Relaxed structures: amorphous Fe46Co21B19Si14

A learned potential made each cell by melting and quenching, and DFT then relaxed it at 0 K.

A cell of the glass, with its volume free (19 B, 21 Co, 46 Fe and 14 Si atoms), relaxed in r2SCAN:
100
Lattice="10.1302 0 0 0 10.1302 0 0 0 10.1302" pbc="T T T"
Si 2.237 7.678 0.017
Co 1.468 5.599 0.15
Fe 0.56 3.17 0.308
Fe 6.319 8.954 0.272
Fe 2.958 3.811 0.359
Co 9.129 5.369 0.421
B 4.977 3.809 0.528
Fe 4.105 5.986 0.495
Co 8.698 1.499 0.715
B 2.661 1.861 0.737
Fe 6.61 5.124 0.888
Fe 7.907 7.295 0.902
Fe 4.188 8.37 1.222
Co 6.477 2.683 1.264
B 5.82 7.097 1.258
Fe 0.976 0.905 1.436
Fe 9.227 9.149 1.49
Fe 4.69 0.545 1.619
Si 0.137 7.037 1.764
Si 7.096 0.425 1.916
Si 8.596 3.786 1.981
B 1.953 2.87 2.055
Fe 4.129 2.813 2.178
Si 2.204 9.277 2.202
Fe 0.754 4.706 2.289
Co 2.316 6.955 2.308
B 9.177 0.784 2.499
Si 3.246 4.924 2.56
B 6.866 6.548 2.584
Co 6.265 8.578 2.754
Co 8.708 5.899 3.022
Co 4.859 6.494 3
B 8.223 7.823 3.016
Fe 0.211 2.358 3.126
Fe 7.873 2.133 3.326
B 5.834 2.456 3.33
Fe 2.492 1.346 3.583
B 4.497 1.369 3.596
Fe 6.558 4.499 3.555
Si 0.386 0.011 3.818
Fe 4.011 9.176 3.792
Co 8.257 9.625 3.78
Fe 1.929 3.816 4.249
Fe 6.229 0.55 4.274
Si 0.568 6.123 4.257
Fe 1.678 8.323 4.273
Fe 9.236 3.955 4.428
Co 4.42 3.548 4.593
Fe 6.862 6.898 4.678
Fe 2.934 6.265 4.797
B 4.725 7.404 4.783
B 5.011 5.614 4.885
Fe 9.513 8.166 5.112
Fe 9.163 1.31 5.395
Co 6.734 2.601 5.394
Fe 4.116 0.947 5.532
B 0.5 2.823 5.565
Co 5.723 8.9 5.619
Fe 1.74 0.12 5.849
Co 8.789 5.806 5.779
Fe 6.415 4.776 6.18
Si 7.733 9.691 6.228
Fe 0.974 4.818 6.274
B 1.289 8.194 6.31
Co 3.404 8.473 6.273
Fe 2.464 2.582 6.377
Fe 3.655 4.879 6.618
B 0.585 1.566 6.836
Fe 8.778 3.525 6.814
Fe 5.092 6.779 6.78
B 7.778 1.652 6.866
Si 4.755 2.852 6.906
Co 7.489 7.4 7.026
Co 5.94 0.928 7.114
Fe 9.895 9.737 7.229
Fe 9.868 7.238 7.372
B 0.648 3.147 7.556
Fe 2.17 6.655 7.671
Fe 3.617 0.344 7.794
Fe 5.96 9.011 7.986
Fe 6.727 2.887 8.131
Co 1.708 8.961 8.195
Fe 7.565 5.196 8.251
Fe 9.272 1.711 8.375
Si 2.24 4.232 8.394
Fe 10.062 5.079 8.439
B 4.065 6.186 8.474
Fe 5.009 4.467 8.72
Fe 1.701 1.713 8.789
Co 4.002 8.164 8.845
Co 8.205 9.044 8.908
B 8.373 6.953 8.989
Fe 6.101 6.803 9.223
Si 6.765 0.984 9.535
Co 4.503 1.964 9.626
Si 8.303 3.445 9.7
Co 10.124 7.59 9.683
Si 0.15 10.01 9.655
B 4.737 9.958 9.659
Fe 2.737 10.096 10.128

A cell of the glass, with its volume free (19 B, 21 Co, 46 Fe and 14 Si atoms), relaxed in r2SCAN:
100
Lattice="10.1098 0 0 0 10.1098 0 0 0 10.1098" pbc="T T T"
Fe 2.518 6.789 0.02
Si 4.873 6.615 0.062
Fe 2.181 4.507 0.292
Co 9.289 2.057 0.398
Co 6.533 2.118 0.533
B 5.762 4.035 0.476
Si 1.419 2.415 0.709
Fe 8.152 4.057 0.673
Fe 4.073 2.657 0.777
B 8.232 0.556 0.976
Si 2.5 8.978 1.096
Si 4.822 0.395 1.173
Co 6.36 7.927 1.302
Fe 0.475 0.21 1.411
Fe 4.087 4.897 1.623
Co 8.721 8.803 1.604
Co 0.266 4.764 1.822
B 2.127 5.738 1.877
Fe 8.237 6.424 1.917
Fe 0.811 7.4 2.035
Fe 3.67 7.206 2.136
Fe 2.716 1.143 2.245
B 5.721 6.232 2.187
Si 7.965 2.239 2.308
Co 6.774 0.211 2.356
Fe 6.158 4.175 2.51
Fe 0.233 2.309 2.842
B 4.192 2.834 2.789
Fe 2.327 3.703 2.778
B 7.364 8.578 3.077
B 0.256 9.078 3.203
Fe 5.184 8.563 3.355
Fe 2.402 9.071 3.389
B 0.977 0.583 3.519
Fe 8.323 4.294 3.462
Co 4.694 0.924 3.561
Fe 8.849 0.358 3.759
Si 9.819 6.016 3.792
Fe 2.138 5.995 3.894
Co 4.708 5.865 3.968
Fe 6.892 6.691 3.977
Co 6.724 2.211 4.189
B 0.968 7.735 4.222
B 8.816 2.448 4.257
B 3.623 7.534 4.29
Co 8.949 8.034 4.253
Fe 2.422 1.835 4.62
Fe 0.37 3.915 4.591
Fe 4.413 3.238 4.72
B 2.466 4.16 4.912
Fe 6.693 9.566 4.877
Si 6.438 4.519 4.99
Fe 3.769 9.623 5.241
Fe 0.918 9.577 5.261
Fe 0.089 1.596 5.625
Co 8.669 5.803 5.799
Si 7.743 1.292 5.911
Co 8.296 3.399 5.91
Co 2.394 7.671 5.862
Fe 5.056 7.702 5.913
Fe 5.222 1.155 6.143
Fe 3.96 5.251 6.144
Co 1.286 5.467 6.188
Si 7.407 7.68 6.204
Si 0.032 7.534 6.264
Co 8.804 9.466 6.397
Fe 1.595 3.124 6.706
B 9.889 4.258 6.759
Fe 2.62 0.907 7.043
Co 6.14 3.362 7.04
Si 3.959 2.929 7.056
Fe 6.295 5.775 7.309
B 9.297 0.926 7.473
B 9.541 2.703 7.464
Si 6.782 9.931 7.548
Si 4.223 9.355 7.628
B 9.874 5.762 7.653
Fe 0.827 9.408 7.692
Fe 3.862 7.027 7.948
Si 2.514 5.009 8.105
Fe 1.303 7.016 8.146
Co 8.673 7.309 8.123
Fe 8.278 4.532 8.151
Fe 7.736 2.052 8.488
Fe 6.291 7.885 8.566
Fe 5.047 1.433 8.734
Co 0.625 1.479 8.691
Co 2.72 2.806 8.874
B 2.479 8.576 8.894
Co 4.663 4.633 8.958
B 6.539 3.737 9.067
Fe 0.283 3.891 9.059
Fe 8.831 9.847 9.161
Fe 2.684 0.536 9.538
Fe 7.02 5.882 9.779
Fe 0.507 8.438 9.922
Co 4.312 8.791 9.864
Fe 6.651 9.879 9.927
Fe 9.675 6.092 9.995
B 8.063 7.792 10.061

A cell of the glass, with its volume free (19 B, 21 Co, 46 Fe and 14 Si atoms), relaxed in r2SCAN:
100
Lattice="10.1138 0 0 0 10.1138 0 0 0 10.1138" pbc="T T T"
Co 7.3 6.992 0.038
B 8.723 8.756 0.003
Co 2.402 1.404 0.076
Fe 6.922 4.163 0.172
B 4.767 4.479 0.572
Co 0.495 2.603 0.718
Fe 4.586 9.928 0.672
B 4.012 2.881 0.813
B 0.412 8.433 0.801
Fe 9.852 0.181 0.94
B 8.971 3.779 0.939
Fe 8.17 1.861 0.954
Co 5.809 1.956 1.143
Fe 2.379 9.039 1.095
Fe 7.093 9.635 1.242
B 1.765 5.181 1.317
Fe 3.566 6.218 1.374
Co 8.511 5.646 1.658
Fe 5.937 5.797 1.734
Co 0.95 6.858 1.807
B 6.812 7.686 1.857
Fe 3.694 1.398 2.087
Fe 8.821 8.134 2.07
Fe 2.438 3.411 2.168
Si 1.464 1.025 2.279
Co 0.224 4.405 2.371
B 8.545 0.23 2.527
Fe 4.917 8.16 2.523
Fe 5.002 3.707 2.604
Si 7.417 3.727 2.557
B 5.355 0.257 2.707
Fe 9.543 2.087 3.042
Si 2.573 7.692 3.073
Co 7.01 1.491 3.214
Fe 0.532 9.088 3.261
Fe 7.366 6.656 3.52
Si 9.775 6.567 3.625
Fe 6.98 9.117 3.585
Fe 3.126 9.855 3.638
Fe 1.977 5.503 3.65
Si 4.775 5.979 3.818
B 2.743 1.962 3.884
Co 4.701 1.63 4.26
Si 1.056 3.356 4.293
B 5.013 9.544 4.35
Fe 8.786 4.53 4.372
Co 8.851 0.141 4.509
Fe 3.603 3.941 4.632
Fe 1.086 0.894 4.68
Fe 6.255 3.689 4.805
Si 8.083 2.268 5.144
Fe 3.522 7.748 5.176
B 1.93 9.187 5.223
Co 5.885 7.91 5.318
Co 1.056 7.213 5.365
Fe 6.426 0.545 5.527
B 2.85 5.768 5.466
Si 7.035 5.839 5.549
Fe 8.613 7.924 5.534
B 0.254 9.216 5.585
Co 2.508 2.379 5.99
Co 4.795 5.64 6.084
Fe 3.781 10.112 6.117
Co 1.245 4.658 6.175
Fe 10.023 2.566 6.435
Fe 4.927 2.423 6.459
Fe 8.358 4.344 6.721
Fe 9.006 0.273 6.836
Fe 1.374 0.493 7.111
Si 6.791 9.05 7.106
Si 2.044 8.397 7.208
Co 7.184 2.279 7.318
Co 2.729 6.325 7.317
Fe 3.43 4.138 7.461
Si 6.042 4.386 7.512
Fe 0.213 6.636 7.614
Fe 6.748 6.694 7.63
Fe 4.489 7.877 7.56
B 10.081 4.434 7.823
Fe 5.432 0.623 8.051
Si 3.285 1.673 8.071
Co 8.553 8.14 8.159
Co 1.355 2.989 8.294
B 1.601 5.048 8.291
Si 8.38 5.461 8.809
Co 3.264 9.539 8.809
Fe 0.583 9.091 8.945
Si 0.091 1.244 8.955
Fe 8.818 3.097 8.955
Fe 8.039 0.324 9.056
Fe 5.015 3.033 9.092
Fe 4.885 6.014 9.211
Fe 5.955 8.641 9.318
B 6.88 2.147 9.366
Fe 2.114 7.058 9.579
B 6.24 0.611 9.905
Fe 2.8 4.229 9.911
Fe 0.367 4.853 9.941
Co 9.666 6.974 9.935
B 4.033 7.969 9.997

A cell of the glass, with its volume free (19 B, 21 Co, 46 Fe and 14 Si atoms), relaxed in r2SCAN:
100
Lattice="10.0902 0 0 0 10.0902 0 0 0 10.0902" pbc="T T T"
B 8.529 1.568 0.101
Fe 4.331 1.784 0.187
Fe 6.129 3.96 0.217
Fe 2.639 6.345 0.343
Co 1.858 0.464 0.573
B 7.461 9.084 0.598
Fe 3.616 4.157 0.689
Co 6.329 7.31 0.808
Si 1.205 8.284 0.762
Co 9.46 9.951 0.804
Fe 0.163 2.336 0.997
Fe 7.832 5.525 1.149
Co 6.797 1.003 1.157
B 9.551 4.281 1.328
Fe 3.575 8.78 1.25
Fe 0.18 6.318 1.414
Fe 7.796 3.02 1.852
Fe 2.57 2.324 2.048
Si 8.368 7.764 2.071
Si 4.61 0.576 2.213
B 0.597 0.847 2.325
Fe 5.169 2.858 2.266
Si 4.702 6.858 2.354
Fe 1.255 4.51 2.568
Co 6.043 4.985 2.615
Fe 6.291 9.02 2.588
Si 8.537 0.712 2.692
Fe 2.389 6.984 2.694
Fe 0.164 8.707 2.801
Co 2.357 0.104 2.996
Fe 9.751 2.725 3.229
Co 8.638 4.922 3.224
Fe 3.347 4.323 3.695
Co 4.156 8.795 3.656
Fe 6.485 1.312 3.82
Si 0.241 6.355 3.77
Fe 7.009 7.026 3.773
Co 4.056 1.677 4.149
Fe 1.732 2.399 4.3
Fe 0.16 0.452 4.384
Si 1.756 8.481 4.408
B 6.851 5.126 4.495
Co 7.894 9.483 4.47
Si 5.388 3.625 4.645
Co 4.815 6.107 4.595
Fe 7.757 3.317 4.907
Fe 9.624 8.07 5.115
B 9.545 2.179 5.295
Fe 0.144 4.247 5.269
Fe 2.082 6.098 5.286
Co 5.801 8.282 5.327
B 8.018 1.213 5.424
B 2.232 3.984 5.541
Fe 8.535 5.912 5.476
Si 4.701 0.091 5.642
Fe 2.279 0.35 5.616
B 7.672 7.892 5.785
Co 3.434 8.093 5.772
Fe 6.043 2.127 6.336
Fe 3.523 2.469 6.315
Fe 4.031 4.799 6.474
B 4.672 6.815 6.539
Fe 9.525 0.131 6.636
Fe 1.083 2.193 6.628
B 0.319 6.294 6.631
Co 6.571 6.361 6.767
Fe 1.244 8.191 6.772
Fe 6.907 9.95 6.84
Fe 8.546 2.374 7.2
B 3.046 9.503 7.213
Co 1.551 4.682 7.308
Co 8.848 7.581 7.402
B 1.374 0.099 7.5
Co 9.166 5.041 7.622
Fe 4.832 8.598 7.641
Si 6.705 4.004 7.706
Co 3.055 6.666 7.793
Si 4.898 0.881 8.005
B 0.133 3.412 8.033
Fe 2.688 1.243 8.407
Co 4.524 3.22 8.389
B 2.317 3.202 8.471
Si 6.877 8.022 8.597
B 2.969 4.856 8.741
Si 0.094 9.052 8.742
Fe 4.976 5.511 8.835
Fe 0.777 6.639 8.797
Fe 0.191 1.469 8.867
Fe 2.416 8.714 8.946
Co 8.12 9.999 8.892
Fe 6.784 1.888 8.977
Fe 7.419 5.834 8.958
Fe 8.597 3.546 9.504
Si 4.449 7.596 9.608
B 3.677 10.023 9.628
B 9.329 5.546 9.783
Fe 5.667 9.647 9.817
Fe 1.02 4.296 9.853
Co 8.807 7.634 9.937
B 2.067 2.397 10.03
